Relaxed surfaces of Ag2HgSnSe4 (Pmn21)

Miller indices refer to the conventional cell with roughly a = 8.5 Å, b = 7.3 Å, c = 7.0 Å. A slab's termination, or an adsorbate's site, needn't be the most stable one. Unless it was free, the lattice is the bulk crystal's, which may come from another functional.

A (230) slab (20 Ag, 10 Hg, 40 Se and 10 Sn atoms), relaxed in r2SCAN+rVV10 with the first 48 atoms held:
80
Lattice="7.073 0 0 0 29.2386 0 0 0 27.308" pbc="T T F"
Se 0.939 6.044 11.427
Se 4.658 8.419 11.414
Ag 7.068 15.787 11.409
Se 1.036 27.914 11.418
Hg 3.747 27.903 11.399
Ag 7.068 1.078 11.462
Sn 0.143 8.476 11.51
Sn 3.68 13.358 11.524
Se 0.939 20.584 11.474
Se 4.475 1.25 11.561
Ag 3.531 6.048 11.625
Se 1.121 13.415 11.621
Se 4.475 15.791 11.607
Ag 3.531 20.756 11.572
Hg 0.21 23.17 11.636
Se 4.572 23.159 11.617
Hg 3.747 9.676 13.536
Ag 7.068 26.798 13.546
Se 0.939 2.358 13.61
Se 1.036 9.687 13.554
Ag 7.068 12.09 13.599
Se 0.939 17.055 13.564
Se 4.658 19.431 13.551
Sn 0.143 19.488 13.647
Ag 3.531 2.53 13.709
Se 4.475 12.262 13.698
Sn 3.68 24.37 13.661
Se 4.475 26.802 13.744
Hg 0.21 4.943 13.772
Se 4.572 4.932 13.754
Ag 3.531 17.059 13.762
Se 1.121 24.427 13.757
Se 4.658 1.204 15.687
Ag 7.068 8.572 15.683
Se 0.939 13.37 15.747
Se 1.036 20.699 15.691
Hg 3.747 20.688 15.672
Ag 7.068 23.102 15.736
Se 0.939 28.067 15.701
Sn 0.143 1.261 15.783
Sn 3.68 6.143 15.798
Ag 3.531 13.541 15.846
Se 4.475 23.273 15.834
Se 1.121 6.2 15.894
Se 4.475 8.576 15.881
Se 4.572 15.944 15.89
Hg 0.21 15.955 15.909
Ag 3.531 28.071 15.899
Se 0.916 27.685 7.24
Se 4.486 1.426 7.3
Ag 3.25 28.503 7.858
Hg 6.865 0.653 8.005
Se 0.875 24.158 9.246
Se 4.668 26.705 9.207
Se 4.18 4.925 9.312
Se 0.936 9.512 9.314
Se 4.502 12.333 9.329
Se 1.033 2.489 9.41
Sn 0.167 26.581 9.432
Sn 3.623 2.496 9.466
Ag 6.56 4.491 9.959
Ag 3.339 10.131 9.97
Ag 3.261 24.673 9.969
Hg 6.917 11.756 10.063
Hg 3.381 2.864 17.245
Ag 6.875 4.488 17.338
Ag 3.024 10.128 17.349
Ag 6.797 19.185 17.339
Sn 0.087 12.123 17.842
Se 4.57 12.13 17.898
Sn 3.703 17.277 17.876
Se 0.966 2.287 17.979
Se 4.473 5.108 17.994
Se 0.644 9.694 17.995
Se 1.131 17.152 18.101
Se 4.411 19.7 18.062
Hg 3.329 13.966 19.303
Ag 6.787 15.355 19.45
Se 0.95 13.193 20.008
Se 4.452 16.173 20.068
